Relaxed crystal structures

CaCu3Ti4O12 (Im-3), relaxed in HSE06:
{"group": "Im-3", "cell": {"a": 7.374}, "sites": [["Ca", "2a", 0, 0, 0], ["Cu", "6b", 0, 0.5, 0.5], ["Ti", "8c", 0.25, 0.25, 0.25], ["O", "24g", 0, 0.1796, 0.3024]]}

Ca2BiMnO6 (P21/c), relaxed in HSE06:
{"group": "P2_1/n", "cell": {"a": 5.593, "b": 5.673, "c": 7.716, "beta": 90.81}, "sites": [["Ca", "4e", 0.9917, 0.0502, 0.2494], ["Mn", "2c", 0, 0.5, 0], ["Bi", "2b", 0.5, 0, 0], ["O", "4e", 0.099, 0.4594, 0.2373], ["O", "4e", 0.6913, 0.2944, 0.0523], ["O", "4e", 0.1897, 0.2102, 0.9475]]}

Ca2BiMnO6 (P-1), relaxed in HSE06:
{"group": "P-1", "cell": {"a": 5.57, "b": 5.758, "c": 7.701, "alpha": 90.59, "beta": 90.67, "gamma": 85.87}, "sites": [["Ca", "2i", 0.9827, 0.055, 0.2529], ["Ca", "2i", 0.5009, 0.5557, 0.2487], ["Mn", "1c", 0, 0.5, 0], ["Mn", "1f", 0.5, 0, 0.5], ["Bi", "1d", 0.5, 0, 0], ["Bi", "1g", 0, 0.5, 0.5], ["O", "2i", 0.1016, 0.4564, 0.2372], ["O", "2i", 0.3976, 0.9623, 0.2616], ["O", "2i", 0.6861, 0.2856, 0.0532], ["O", "2i", 0.1855, 0.2139, 0.9408], ["O", "2i", 0.7939, 0.8159, 0.4518], ["O", "2i", 0.2918, 0.6851, 0.5502]]}

Ca2CoIrO6 (P21/c), relaxed in HSE06:
{"group": "P2_1/c", "cell": {"a": 5.378, "b": 5.574, "c": 9.346, "beta": 125.06}, "sites": [["Ca", "4e", 0.2359, 0.056, 0.7498], ["Co", "2a", 0, 0, 0], ["Ir", "2d", 0.5, 0, 0.5], ["O", "4e", 0.166, 0.1921, 0.4542], ["O", "4e", 0.2615, 0.7155, 0.4495], ["O", "4e", 0.3523, 0.0298, 0.2588]]}

CaHoV2O6 (Pc), relaxed in HSE06:
{"group": "Pc", "cell": {"a": 5.278, "b": 5.49, "c": 9.124, "beta": 124.66}, "sites": [["Ca", "2a", 0, 0.1979, 0], ["Ho", "2a", 0.4626, 0.3146, 0.497], ["V", "2a", 0.2339, 0.2464, 0.7481], ["V", "2a", 0.7364, 0.2463, 0.2481], ["O", "2a", 0.0876, 0.0545, 0.2984], ["O", "2a", 0.3969, 0.4607, 0.2021], ["O", "2a", 0.4884, 0.0517, 0.6948], ["O", "2a", 0.5795, 0.279, 0.0106], ["O", "2a", 0.8677, 0.2243, 0.4859], ["O", "2a", 0.9921, 0.4623, 0.7978]]}
